Relaxed structures: amorphous SiO2/HfO2 with an oxide layer of 50% Bi and 50% Ta

Each slab has the added oxide between SiO2 below and HfO2 above. Learned potentials melted, quenched and relaxed it. DFT then relaxed only its middle, for up to 12 steps.

A slab (Bi4Hf24O112Si24Ta4), relaxed in r2SCAN:
168
Lattice="10.5 0 0 0 10.5 0 0 0 30" pbc="T T F"
O 3.696 0.195 5.445
O 1.957 2.213 5.483
O 0.95 10.071 5.532
O 6.264 9.827 5.646
O 7.103 7.134 5.819
O 8.821 9.131 5.829
Si 2.177 0.62 5.906
O 6.562 4.452 5.913
O 9.173 5.46 5.909
O 1.336 4.87 6
O 0.394 7.495 6.16
Si 5.102 0.3 6.302
Si 2.313 3.588 6.349
O 3.919 3.954 6.258
Si 7.304 8.705 6.274
Si 10.387 9.056 6.316
O 5.554 1.892 6.422
Si 7.601 5.665 6.356
Si 0.138 5.901 6.51
Si 5.445 3.518 6.716
O 2.238 0.575 7.514
O 4.855 10.169 7.786
O 2.057 3.175 7.897
O 6.982 8.707 7.887
O 10.259 9.547 7.859
O 7.612 5.646 7.978
O 0.058 5.784 8.125
O 5.776 3.847 8.306
Si 1.889 1.726 8.581
O 4.657 7.613 8.691
Si 5.565 8.991 8.652
O 0.335 1.472 8.978
Si 6.919 4.729 9.11
O 1.938 7.303 9.169
Si 10.296 10.442 9.188
O 8.102 3.682 9.529
Si 0.79 6.188 9.521
O 2.71 1.421 9.889
Si 3.421 7.595 9.88
O 6.135 9.622 10.037
O 1.528 4.983 10.346
O 6.362 5.498 10.362
O 10.072 6.739 10.442
O 7.792 1.281 10.536
O 5.259 1.553 10.476
O 10.039 9.899 10.624
O 3.762 6.241 10.693
O 3.749 3.616 10.778
O 3.342 8.859 10.838
Si 6.396 0.485 10.854
Si 3.801 2.031 10.894
Si 8.355 2.814 10.875
Si 2.943 4.959 11.176
O 9.849 2.717 11.403
Si 6.839 5.197 11.884
O 7.455 3.664 12
Si 9.57 6.608 11.992
O 7.991 6.286 12.168
Si 10.063 9.671 12.343
O 6.348 0.095 12.417
O 3.417 1.43 12.35
O 9.736 8.118 12.589
O 2.879 4.944 12.79
O 5.551 5.352 12.779
O 10.394 5.482 12.758
O 1.023 10.011 12.904
O 8.918 0.098 13.055
Bi 3.021 9.332 13.266
Bi 10.155 3.504 13.482
Si 7.364 0.241 13.684
Si 3.233 2.004 13.876
O 1.845 2.809 14.03
Ta 4.244 5.122 14.178
O 4.466 2.966 14.286
O 7.119 1.689 14.383
O 3.917 6.928 14.47
O 3.222 0.61 14.707
O 7.086 9.549 14.708
O 5.963 4.789 15.215
O 0.383 4.694 15.268
O 2.666 8.935 15.52
Ta 6.325 3.03 15.659
O 0.131 2.038 15.778
O 3.055 4.88 15.812
Ta 1.511 3.464 16.112
Bi 10.029 0.066 16.174
Hf 3.219 7.093 16.427
O 7.896 3.191 16.628
Bi 9.753 6.267 16.701
Hf 6.71 9.198 16.65
O 5.203 7.718 16.834
Ta 3.12 10.4 16.773
O 4.971 10.435 16.808
O 2.745 1.978 16.929
O 1.202 7.145 16.942
O 8.351 8.015 17.022
O 8.102 0.358 17.109
O 5.246 2.827 17.117
O 1.21 0.055 17.497
O 0.853 3.684 17.808
O 3.117 8.662 17.966
Hf 8.129 2.203 18.432
O 3.435 6.237 18.453
O 9.978 6.503 18.745
O 6.578 9.036 18.748
O 9.951 1.437 18.756
Hf 1.436 1.894 18.758
O 6.638 6.487 18.785
Hf 4.945 7.672 18.948
O 3.223 0.629 18.974
O 6.37 1.364 18.963
Hf 4.557 2.349 18.973
Hf 1.34 7.806 19.039
O 10.178 8.966 19.097
Hf 8.388 7.755 19.222
O 7.926 3.852 19.419
O 2.748 3.303 19.516
O 5.077 3.973 19.992
Hf 3.22 5.168 20.215
Hf 9.936 0.033 20.343
Hf 6.766 5.156 20.262
O 2.018 9.282 20.323
Hf 6.547 10.381 20.325
O 4.65 9.231 20.358
O 1.674 6.477 20.526
Si 3.338 10.263 20.538
O 8.243 9.255 20.601
O 8.266 1.219 20.664
O 1.174 1.252 20.683
O 4.817 6.459 20.686
O 4.611 1.108 20.795
O 8.193 6.524 20.79
O 3.068 0.022 22.375
O 6.573 0.022 22.375
O 10.072 0.022 22.376
O 3.076 5.273 22.375
O 6.577 5.272 22.372
O 10.073 5.271 22.374
O 3.077 2.55 22.575
O 6.579 2.551 22.572
O 10.076 2.55 22.573
O 3.076 7.801 22.569
O 6.574 7.8 22.567
O 10.076 7.8 22.569
Hf 1.325 1.438 22.861
Hf 4.828 1.44 22.859
Hf 8.326 1.438 22.861
Hf 1.326 6.689 22.856
Hf 4.825 6.689 22.855
Hf 8.325 6.688 22.854
Hf 3.077 4.024 23.961
Hf 6.579 4.027 23.959
Hf 10.076 4.024 23.961
Hf 3.074 9.276 23.959
Hf 6.574 9.273 23.958
Hf 10.074 9.274 23.959
O 1.323 0.07 24.333
O 4.822 0.071 24.331
O 8.324 0.071 24.336
O 1.327 5.319 24.33
O 4.828 5.32 24.328
O 8.325 5.323 24.332
O 1.325 2.878 24.389
O 4.829 2.88 24.386
O 8.327 2.881 24.386
O 1.325 8.129 24.381
O 4.825 8.129 24.382
O 8.323 8.13 24.378

A slab (Bi4Hf24O112Si24Ta4), relaxed in r2SCAN:
168
Lattice="10.5 0 0 0 10.5 0 0 0 30" pbc="T T F"
O 8.274 3.358 5.328
O 6.327 1.685 5.41
O 5.627 4.313 5.644
O 10.084 5.055 5.737
O 4.597 10.316 5.77
O 1.891 0.118 5.869
Si 6.782 3.162 5.9
O 0.167 2.249 6.043
Si 9.652 3.538 6.184
O 1.067 7.062 6.19
O 9.02 7.674 6.21
O 9.786 10.264 6.169
Si 5.993 0.391 6.338
O 7.184 9.766 6.272
O 3.271 8.268 6.41
O 3.303 5.57 6.485
Si 10.114 6.482 6.548
Si 3.222 9.884 6.49
Si 0.534 0.724 6.572
Si 8.67 9.215 6.7
Si 4.653 4.762 6.909
Si 2.508 6.942 6.902
O 6.888 3.154 7.528
O 4.352 3.371 7.746
O 9.363 3.619 7.768
O 5.704 0.952 7.861
O 5.41 5.811 7.875
O 3.261 10.345 8.042
O 9.987 6.098 8.14
O 0.81 0.624 8.201
Si 5.638 2.513 8.335
O 8.748 9.251 8.322
O 2.224 7.022 8.494
Si 9.175 4.836 8.806
O 6.569 7.898 8.82
Si 2.168 0.381 9.091
O 7.698 5.417 9.07
Si 6.348 6.304 9.075
Si 7.63 8.985 9.468
O 5.845 2.357 9.921
Si 1.996 7.831 9.905
O 2.139 9.445 9.929
O 6.856 10.315 9.964
O 0.406 7.672 10.126
O 2.164 1.497 10.233
O 9.647 4.734 10.37
O 5.553 5.74 10.381
O 8.444 8.407 10.724
Si 6.433 1.115 10.823
O 2.897 7.173 11.102
Si 9.958 8.243 11.291
Bi 0.32 1.387 11.419
O 7.748 1.69 11.596
Si 9.07 5.492 11.726
O 7.568 6.087 11.832
O 5.314 0.73 11.926
Si 6.062 5.486 11.907
O 10.482 9.516 12.093
O 9.904 6.816 12.201
O 1.029 3.124 12.284
O 6.386 3.982 12.534
Si 3.33 6.514 12.55
O 2.805 4.968 12.599
O 9.066 4.228 12.745
O 4.966 6.329 12.756
Ta 7.866 2.875 13.149
Si 1.631 4.15 13.365
Si 5.021 0.89 13.507
O 9.576 1.643 13.569
O 2.742 7.373 13.786
O 4.364 2.32 13.866
O 4.117 10.227 14.117
O 6.535 1.045 14.222
O 0.751 5.281 14.16
Bi 0.693 7.628 14.336
O 2.078 3.167 14.631
O 7.948 3.12 14.969
Si 3.582 2.838 15.19
O 0.835 10.226 15.226
Ta 9.967 0.875 15.272
O 8.404 10.378 15.58
O 4.21 4.244 15.679
Si 6.908 0.517 15.79
O 5.852 9.926 16.244
Bi 3.779 10.027 16.192
O 0.55 7.064 16.335
O 3.498 1.708 16.378
Bi 1.173 5.078 16.501
O 9.56 4.737 16.642
O 9.893 1.985 16.809
Ta 8.179 3.56 16.828
Ta 4.995 5.68 16.794
O 6.204 7.043 16.849
O 6.943 1.723 16.892
O 6.613 4.48 16.954
O 3.318 6.598 16.986
O 1.38 0.546 18.692
O 4.753 0.47 18.657
O 8.328 3.121 18.741
O 4.931 5.635 18.678
O 1.215 5.754 18.692
O 4.809 2.977 18.85
O 1.397 3.061 18.765
O 8.37 5.862 18.807
O 8.378 8.341 18.785
O 8.366 0.639 18.869
O 4.768 8.193 18.87
O 1.354 8.255 18.853
Hf 6.501 1.647 19.041
Hf 10.166 1.685 19.046
Hf 3.02 7.026 19.029
Hf 6.687 7.082 19.001
Hf 3.087 1.749 19.093
Hf 10.065 7.037 19.129
Hf 4.869 4.338 20.333
Hf 1.323 4.38 20.297
Hf 8.323 4.474 20.337
Hf 4.8 9.605 20.295
Hf 1.371 9.663 20.302
Hf 8.343 9.688 20.301
O 3.099 5.51 20.402
O 6.517 0.261 20.503
O 10.151 0.274 20.539
O 6.561 5.558 20.502
O 3.094 0.313 20.55
O 10.1 5.562 20.586
O 6.621 2.989 20.711
O 10.08 2.998 20.686
O 6.612 8.265 20.716
O 3.072 2.989 20.763
O 3.068 8.265 20.772
O 10.072 8.254 20.756
O 1.337 4.141 22.428
O 4.839 4.146 22.429
O 8.33 4.146 22.43
O 1.337 9.39 22.423
O 4.838 9.394 22.424
O 8.329 9.394 22.424
O 1.341 1.615 22.618
O 4.842 1.617 22.624
O 8.34 1.619 22.622
O 1.34 6.864 22.62
O 4.84 6.867 22.625
O 8.339 6.867 22.622
Hf 3.091 2.73 22.91
Hf 6.59 2.735 22.913
Hf 10.091 2.73 22.91
Hf 3.092 7.979 22.907
Hf 6.59 7.984 22.91
Hf 10.091 7.979 22.906
Hf 1.34 0.143 24.006
Hf 4.841 0.144 24.01
Hf 8.339 0.145 24.008
Hf 1.34 5.394 24.01
Hf 4.841 5.395 24.014
Hf 8.339 5.396 24.013
O 3.09 1.29 24.436
O 6.591 1.292 24.436
O 10.092 1.29 24.435
O 3.09 4.099 24.383
O 6.588 4.101 24.391
O 10.089 4.1 24.381
O 3.09 6.542 24.437
O 6.591 6.543 24.438
O 10.091 6.542 24.436
O 3.089 9.349 24.378
O 10.088 9.349 24.376
O 6.588 9.351 24.386

A slab (Bi4Hf24O112Si24Ta4), relaxed in r2SCAN:
168
Lattice="10.5 0 0 0 10.5 0 0 0 30" pbc="T T F"
O 10.432 10.447 5.133
O 2.629 0.649 5.234
O 0.204 5.222 5.231
O 7.85 9.579 5.257
O 0.784 2.546 5.412
O 2.8 4.302 5.351
O 8.093 5.905 5.422
O 5.471 4.987 5.463
O 6.049 7.687 5.616
O 9.876 7.841 5.585
O 5.212 10.276 5.63
Si 1.084 0.961 5.715
Si 1.238 4.073 5.812
Si 9.383 9.387 5.826
O 4.524 2.376 5.947
Si 6.55 6.152 5.929
Si 9.622 6.257 5.932
Si 4.257 4.004 6.046
Si 6.425 9.243 6.014
Si 4.026 0.804 6.103
O 1.032 0.646 7.303
O 1.184 4.244 7.424
O 9.28 9.691 7.432
O 7.834 3.695 7.487
O 6.723 6.075 7.524
O 3.598 0.367 7.636
O 4.113 4.438 7.604
O 9.85 6.064 7.551
O 6.734 9.429 7.617
Si 2.177 0.593 8.425
Si 0.467 5.274 8.444
Si 8.024 10.09 8.38
O 7.815 1.216 8.47
Si 7.314 2.748 8.569
O 5.628 2.714 8.75
Si 4.87 4.125 9.002
Si 6.509 6.641 8.977
O 2.182 1.903 9.375
O 5.448 7.843 9.383
O 1.668 9.898 9.407
O 10.041 4.419 9.48
O 1.644 5.73 9.457
O 7.968 6.951 9.63
O 5.9 5.279 9.684
O 8.337 9.505 9.87
O 2.928 7.805 10.085
O 7.87 3.026 10.174
O 3.76 4.238 10.176
O 0.016 7.949 10.243
Si 1.517 8.601 10.352
Si 9.393 3.415 10.513
Si 8.851 8.062 10.483
Si 4.427 8.194 10.633
O 10.3 2.022 10.707
Si 2.412 4.955 10.686
Si 1.434 2.13 10.788
O 4.116 9.768 11.191
O 1.624 3.649 11.3
O 2.123 1.126 11.887
O 5.096 7.457 11.9
O 1.677 9.073 11.944
O 9.372 4.172 11.972
O 2.496 5.947 11.953
O 8.424 7.838 11.997
Bi 6.688 6.08 12.085
Si 2.862 10.181 12.178
Bi 7.464 0.791 12.321
O 7.575 2.652 13.216
Bi 0.881 6.191 13.292
Si 8.785 3.687 13.428
O 5.386 5.039 13.384
O 5.905 0.438 13.641
O 8.921 0.074 13.709
O 3.348 10.272 13.743
O 3.868 2.281 13.992
O 8.185 5.101 14.006
Si 4.511 0.806 14.306
O 9.986 3.035 14.284
O 2.074 4.428 14.25
Hf 4.289 4.195 14.626
Bi 1.438 2.402 14.677
O 8.802 7.811 14.819
O 1.857 7.192 14.923
Ta 9.344 9.528 15.155
O 0.697 9.591 15.421
O 10.34 5.531 15.492
Ta 8.365 6.014 15.774
O 3.728 5.653 15.89
O 4.647 0.747 15.953
O 5.378 3.308 16.12
O 6.507 6.541 16.084
Hf 1.615 5.375 16.293
Ta 2.074 8.473 16.449
O 2.254 3.374 16.557
O 8.162 4.352 16.73
O 3.936 8.339 16.683
O 8.552 10.295 16.682
Si 5.118 1.958 16.936
Hf 4.85 6.58 17.195
O 8.952 7.009 17.294
O 1.625 7.005 17.473
O 6.428 1.617 17.925
O 1.475 9.415 18.006
O 4.054 2.168 18.169
O 1.034 4.727 18.259
O 3.728 4.953 18.376
Hf 7.935 0.184 18.529
O 1.347 1.833 18.483
Hf 7.679 3.709 18.492
O 6.405 5.557 18.55
O 6.978 8.841 18.574
Ta 2.437 3.374 18.652
O 8.845 2.109 19.039
Hf 7.959 6.974 18.98
O 4.578 7.179 19.294
O 8.83 5.011 19.486
O 9.623 10.213 19.496
Hf 0.723 8.834 19.716
O 9.73 7.395 19.806
O 4.279 10.431 19.766
Hf 0.117 1.557 19.944
O 6.225 3.466 19.94
Hf 0.242 5.55 19.94
Hf 5.425 8.838 19.932
Hf 5.049 1.728 20.037
Hf 4.95 5.104 19.996
O 3.673 3.337 20.348
O 6.761 0.328 20.415
O 1.133 3.532 20.406
O 1.603 7.044 20.387
O 1.395 0.057 20.558
O 6.931 7.324 20.712
O 5.365 8.94 21.949
O 0.202 5.373 22.03
O 5.334 5.541 22.003
O 0.122 1.756 22.09
O 0.212 8.746 22.143
O 5.515 1.862 22.245
O 2.781 5.365 22.248
O 2.703 8.827 22.188
O 2.72 1.709 22.334
Hf 6.707 0.022 22.481
Hf 1.88 3.573 22.475
O 7.975 5.066 22.538
Hf 1.674 7.028 22.494
Hf 1.592 0.024 22.558
Hf 6.916 6.892 22.665
O 7.951 8.918 22.709
O 8.026 1.434 23.133
Hf 6.827 3.371 23.623
Hf 4.19 8.8 23.603
Hf 9.554 5.251 23.721
Hf 4.31 5.501 23.757
Hf 9.612 8.593 23.759
Hf 4.242 1.614 23.855
Hf 9.787 1.914 23.854
O 3.466 3.578 23.926
O 0.551 3.577 24.001
O 5.539 7.33 24.039
O 0.36 7.003 24.063
O 3.047 7.118 24.092
O 5.485 10.337 24.051
O 8.42 6.944 24.182
O 2.936 10.461 24.164
O 10.459 10.488 24.207
O 5.998 4.857 24.543
O 8.638 3.523 24.563
O 5.768 2.304 24.863

A slab (Bi4Hf24O112Si24Ta4), relaxed in r2SCAN:
168
Lattice="10.5 0 0 0 10.5 0 0 0 30" pbc="T T F"
O 8.019 7.15 5.361
O 6.321 9.27 5.466
O 5.318 6.712 5.613
O 8.17 0.663 5.816
O 4.869 4.063 5.754
Si 6.573 7.713 5.939
O 5.598 1.404 5.988
O 0.346 6.641 6.008
O 3.066 2.214 6.166
Si 6.651 0.181 6.253
O 2.818 5.676 6.26
O 0.367 1.914 6.404
Si 4.449 5.534 6.354
Si 9.285 6.987 6.399
Si 4.62 2.615 6.486
O 8.524 3.012 6.585
Si 9.27 1.555 6.681
O 1.88 10.378 6.731
Si 1.857 1.486 6.963
Si 1.638 6.504 7.01
O 9.398 8.479 7.052
O 8.886 5.684 7.282
O 2.342 7.92 7.33
O 6.735 7.722 7.559
Si 8.494 4.187 7.698
O 4.791 5.529 7.949
O 6.513 10.289 7.851
O 9.37 0.597 8.005
Si 1.972 9.331 7.965
O 4.869 2.918 8.088
Si 9.541 9.507 8.308
O 7.057 4.287 8.398
O 1.124 5.967 8.477
O 2.27 1.735 8.551
O 9.59 3.572 8.726
Si 5.484 4.293 8.743
Si 6.81 8.898 8.669
O 0.569 9.319 8.801
O 3.149 9.835 8.957
O 8.363 8.968 9.297
Si 2.993 0.781 9.669
O 5.952 9.182 10.01
Si 0.971 6.058 10.078
O 4.489 0.99 10.232
Si 9.817 3.563 10.34
O 5.173 4.265 10.308
O 2.451 6.401 10.584
O 10.386 7.156 10.557
O 0.521 4.603 10.676
O 2.001 0.737 10.925
O 10.203 2.093 10.91
O 8.435 4.112 10.994
Si 5.483 10.447 11.002
Si 0.545 0.888 11.604
O 4.828 6.987 11.578
O 10.301 9.95 11.554
O 7.95 6.701 11.702
O 6.544 0.917 11.772
Ta 9.37 8.267 11.822
Si 5.043 4.213 11.929
Si 3.368 6.433 11.91
Si 7.934 5.132 12.152
O 7.759 9.127 12.189
O 4.863 9.568 12.202
O 3.651 4.899 12.411
O 6.379 4.923 12.537
O 4.976 2.754 12.576
Hf 6.228 7.928 12.653
O 2.527 7.241 13.043
O 0.956 1.196 13.145
Si 6.149 1.764 13.131
O 8.909 4.836 13.429
O 10.003 7.67 13.431
Bi 3.07 9.183 13.641
O 7.421 2.59 13.67
O 7.14 7.398 14.331
O 4.823 8.197 14.324
O 5.469 1 14.403
Bi 10.48 5.733 14.408
Si 0.452 1.651 14.608
O 0.216 3.27 14.654
O 9.456 1.132 14.925
Hf 8.64 2.962 15.176
O 2.247 8.851 15.638
O 1.435 1.002 15.727
Ta 5.971 7.636 15.828
O 5.811 5.694 15.901
O 9.019 5.22 15.97
Hf 5.546 0.945 16.404
O 7.421 1.988 16.448
O 6.412 9.556 16.362
Bi 4.274 4.687 16.802
Ta 2.008 10.122 16.927
O 3.745 0.295 17.001
O 7.683 7.343 16.985
O 4.448 7.714 17.074
Bi 8.55 9.673 17.122
O 9.758 2.935 17.215
O 5.295 2.958 17.22
Si 8.372 5.901 17.305
O 0.288 9.003 17.412
O 7.579 4.781 18.179
Hf 7.286 2.635 18.448
O 6.161 0.84 18.455
O 1.289 1.02 18.503
O 9.523 6.27 18.454
O 8.873 0.991 18.708
O 4.726 5.64 18.653
Ta 10.426 2.427 18.807
O 1.964 6.623 18.86
Hf 3.897 7.597 18.941
O 2.427 9.191 18.872
Hf 0.319 7.818 19.035
O 8.693 8.832 19.14
O 0.96 3.88 19.344
O 8.901 3.277 19.831
O 5.124 8.888 19.803
O 6.151 3.139 19.979
Hf 5.418 0.231 20.205
Hf 8.819 5.238 20.215
Hf 1.821 0.076 20.28
Hf 5.241 4.78 20.417
Hf 2.045 5.199 20.384
Hf 9.015 10.336 20.393
O 0.333 9.159 20.53
O 3.486 3.904 20.55
O 3.595 0.907 20.764
O 0.118 1.222 20.769
O 7.111 5.996 20.79
O 0.075 6.26 20.793
O 3.682 6.52 20.845
O 7.243 0.713 20.892
O 1.891 5.133 22.484
O 5.386 5.135 22.487
O 8.896 5.137 22.486
O 1.886 10.384 22.479
O 5.396 10.385 22.48
O 8.89 10.387 22.479
O 1.895 2.412 22.667
O 5.389 2.413 22.672
O 8.892 2.412 22.673
O 1.892 7.659 22.677
O 5.391 7.661 22.675
O 8.889 7.661 22.675
Hf 0.142 1.293 22.959
Hf 3.641 1.295 22.958
Hf 7.14 1.296 22.961
Hf 0.14 6.543 22.969
Hf 3.641 6.542 22.969
Hf 7.14 6.545 22.966
Hf 1.893 3.877 24.065
Hf 5.39 3.878 24.068
Hf 8.894 3.878 24.066
Hf 1.891 9.128 24.064
Hf 5.392 9.129 24.063
Hf 8.891 9.132 24.064
O 0.145 5.171 24.444
O 3.636 5.168 24.443
O 7.141 5.171 24.437
O 0.14 10.422 24.434
O 3.638 10.419 24.426
O 7.143 10.424 24.435
O 0.144 2.728 24.486
O 3.64 2.725 24.493
O 7.14 2.731 24.489
O 0.139 7.981 24.492
O 3.643 7.979 24.495
O 7.139 7.982 24.493

A slab (Bi4Hf24O112Si24Ta4), relaxed in r2SCAN:
168
Lattice="10.5 0 0 0 10.5 0 0 0 30" pbc="T T F"
O 5.676 0.878 5.305
O 5.989 3.707 5.437
O 4.788 8.552 5.521
O 7.83 5.786 5.712
O 5.156 6.067 6.067
Si 5.198 10.013 6.124
Si 5.959 2.256 6.187
Si 6.423 5.077 6.213
O -0.001 6.681 6.16
O 2.629 6.923 6.199
Si 4.192 7.309 6.427
O 2.158 2.069 6.581
O 1.403 4.589 6.576
Si 8.938 6.659 6.567
O 8.448 8.192 6.56
O 8.978 0.225 6.795
O 7.445 2.252 6.81
O 3.774 10.405 6.793
Si 1.363 6.176 6.899
O 10.113 2.678 7.103
O 6.44 9.789 7.145
O 4.737 2.256 7.287
Si 1.163 3.161 7.263
Si 3.377 1.341 7.377
Si 8.837 1.728 7.407
Si 8.029 9.513 7.353
O 6.666 4.734 7.807
O 4.245 7.67 8.024
O 8.926 6.031 8.078
O 1.363 6.406 8.527
O 6.693 7.176 8.648
O 1.645 3.34 8.818
Si 7.486 5.762 8.761
O 2.813 1.052 8.874
O 8.643 1.626 9.015
O 8.263 9.516 8.963
O 0.329 0.588 9.334
Si 5.213 7.354 9.265
Si 1.494 1.778 9.514
Si 9.214 0.247 9.672
O 4.738 5.824 9.723
Si 1.185 6.559 10.116
O 7.763 5.268 10.269
O 10.344 5.794 10.511
O 5.22 8.354 10.525
O 1.11 8.119 10.629
O 2.412 5.854 10.903
O 1.348 2.298 11.017
Si 3.916 5.275 11.005
O 9.041 0.069 11.267
Si 8.95 5.724 11.3
O 3.82 3.692 11.452
O 8.622 7.175 11.935
Si 1.605 8.876 11.98
Si 4.758 8.866 11.993
O 1.482 10.477 12.03
O 3.186 8.623 12.095
O 5.301 10.39 12.094
O 4.731 5.909 12.234
Si 1.219 1.52 12.409
O 9.143 4.587 12.45
Si 8.948 0.628 12.812
O 7.473 1.344 12.883
O 10.229 1.637 13.037
Si 3.725 3.137 12.989
Si 5.961 0.852 13.231
O 2.397 2.223 13.299
O 5.035 2.203 13.346
O 5.245 8.067 13.342
O 0.868 8.312 13.295
Bi 7.78 7.833 13.723
O 9.038 9.972 13.933
Si 9.28 4.976 14.02
Ta 4.337 6.417 14.034
O 3.787 4.37 14.071
O 0.174 5.778 14.321
O 7.959 5.794 14.441
O 5.986 0.021 14.608
O 2.691 6.935 14.768
O 9.368 3.664 14.95
Ta 0.758 7.504 15.047
O 9.329 7.864 15.347
O 5.476 6.131 15.388
Bi 5.804 3.598 15.7
O 8.953 1.203 15.963
O 0.839 9.133 16.194
Hf 9.387 9.791 16.191
Bi 2.135 4.873 16.457
O 5.428 1.677 16.608
O 7.421 9.189 16.577
Ta 5.748 10.329 16.56
Ta 9.328 2.842 16.655
O 4.307 9.243 16.74
O 0.923 6.677 16.834
O 4.208 4.037 16.981
O 0.685 3.325 17.076
O 7.609 3.561 17.088
Bi 7.511 7.062 17.332
O 9.87 9.967 18.216
Hf 0.836 8.285 18.312
O 9.345 7.37 18.403
O 9.38 2.154 18.523
O 2.733 7.364 18.507
O 5.837 10.253 18.529
O 5.841 7.534 18.57
O 2.305 4.768 18.653
O 2.313 9.812 18.734
O 6.07 4.856 18.83
O 9.43 4.611 18.912
Hf 4.181 8.754 18.88
Hf 4.25 3.629 18.964
Hf 0.694 3.397 19.233
O 2.736 2.292 19.294
Hf 7.614 3.447 19.266
O 5.691 2.372 19.446
Hf 9.454 0.484 20.081
O 0.726 7.223 20.097
Hf 2.502 6.191 20.231
Hf 9.41 6.191 20.224
Hf 2.242 0.58 20.269
Hf 6.193 0.61 20.315
Hf 5.979 6.272 20.299
O 0.539 1.824 20.418
O 7.869 1.84 20.441
O 7.713 7.148 20.444
O 4.206 7.382 20.525
O 4.21 10.173 20.606
O 0.79 4.72 20.749
O 4.114 4.745 20.658
O 0.607 9.877 20.742
O 7.771 9.903 20.698
O 7.694 4.673 20.808
O 2.449 0.612 22.384
O 5.949 0.616 22.384
O 9.441 0.617 22.385
O 2.45 5.862 22.383
O 5.947 5.865 22.383
O 9.441 5.866 22.383
O 2.453 3.336 22.575
O 5.954 3.338 22.58
O 9.453 3.34 22.581
O 2.454 8.586 22.576
O 5.954 8.589 22.581
O 9.452 8.591 22.581
Hf 0.703 4.452 22.867
Hf 4.203 4.453 22.867
Hf 7.702 4.456 22.87
Hf 0.704 9.702 22.868
Hf 4.204 9.703 22.869
Hf 7.702 9.706 22.872
Hf 2.453 1.867 23.967
Hf 5.953 1.868 23.97
Hf 9.452 1.87 23.97
Hf 2.454 7.116 23.966
Hf 5.953 7.116 23.969
Hf 9.452 7.119 23.968
O 0.7 0.574 24.337
O 4.204 0.573 24.34
O 7.698 0.577 24.344
O 0.7 5.823 24.335
O 4.203 5.822 24.339
O 7.698 5.826 24.342
O 0.706 3.014 24.394
O 4.201 3.015 24.394
O 7.704 3.018 24.396
O 0.706 8.264 24.393
O 4.203 8.264 24.395
O 7.704 8.267 24.396
